Relaxed structures: In0.25Al0.75As/In0.125Al0.875As on InP(001)

Each layer is strained to the substrate's lattice, and an alloy is one quasirandom cell.

A superlattice of the two layers (Al37As48In11), relaxed in r2SCAN:
96
Lattice="8.3226 0 0 0 8.3226 0 0 0 33.5491" pbc="T T T"
Al 8.302 4.178 0.706
Al 4.182 8.303 0.717
In 8.293 8.3 0.694
Al 4.177 4.175 0.754
As 2.066 4.186 2.015
As 6.25 4.154 2.146
As 2.172 8.301 2.082
As 6.145 0.007 2.216
Al 6.229 6.229 3.54
In 2.088 2.099 3.58
Al 6.228 2.094 3.576
In 2.089 6.225 3.624
As 8.22 2.079 5.041
As 4.291 6.232 5.04
As 8.192 6.244 5.021
As 4.259 2.089 5.06
Al 4.207 4.174 6.38
Al 8.267 4.174 6.376
Al 4.21 8.308 6.384
Al 8.271 8.309 6.379
As 2.085 4.258 7.643
As 2.077 8.224 7.662
As 6.244 0.001 7.803
As 6.228 4.16 7.785
In 2.097 2.089 9.132
Al 6.229 2.09 9.137
Al 2.093 6.23 9.123
Al 6.23 6.231 9.137
As 8.211 2.172 10.544
As 8.312 6.149 10.458
As 4.174 6.251 10.525
As 4.276 2.069 10.611
Al 4.207 4.176 11.901
Al 8.264 4.179 11.936
Al 4.215 8.306 11.948
In 8.259 8.302 11.963
As 2.092 4.15 13.146
As 2.182 0.013 13.287
As 6.211 4.181 13.375
As 6.129 8.31 13.512
In 2.122 2.129 14.797
Al 6.2 2.122 14.805
In 2.122 6.197 14.752
Al 6.198 6.206 14.824
As 8.226 2.189 16.199
As 8.25 6.136 16.167
As 4.261 2.103 16.336
As 4.231 6.221 16.306
Al 8.31 4.18 17.636
Al 4.175 8.308 17.647
In 8.317 8.309 17.622
Al 4.176 4.178 17.684
As 2.072 4.162 19.026
As 6.254 4.265 19.007
As 2.175 0.003 19.093
As 6.151 8.223 19.074
Al 2.093 2.095 20.433
Al 2.093 6.231 20.431
In 6.234 2.098 20.471
Al 6.233 6.229 20.476
As 0.013 6.244 21.81
As 4.151 6.231 21.829
As 0.11 2.079 21.891
As 4.054 2.088 21.91
Al 0.023 4.176 23.201
Al 4.143 4.175 23.205
Al 0.022 8.309 23.204
Al 4.142 8.307 23.209
As 6.246 0.002 24.549
As 6.234 4.16 24.53
As 2.092 4.172 24.565
As 2.079 8.314 24.582
Al 2.094 2.092 25.914
Al 6.231 2.091 25.909
Al 2.093 6.234 25.909
Al 6.23 6.232 25.902
As 0.003 2.172 27.234
As 0.012 6.151 27.207
As 4.161 2.071 27.299
As 4.149 6.253 27.272
Al 4.144 4.176 28.625
Al 0.024 4.177 28.662
In 0.029 8.309 28.688
Al 4.142 8.307 28.673
As 6.225 4.262 29.936
As 2.108 4.162 30.051
As 6.14 8.225 30.076
As 2.191 0 30.187
In 6.204 2.124 31.444
Al 6.206 6.2 31.443
Al 2.125 2.119 31.485
Al 2.121 6.204 31.484
As 0.083 2.183 32.842
As 8.304 6.134 32.754
As 4.186 6.215 32.889
As 4.084 2.098 32.978
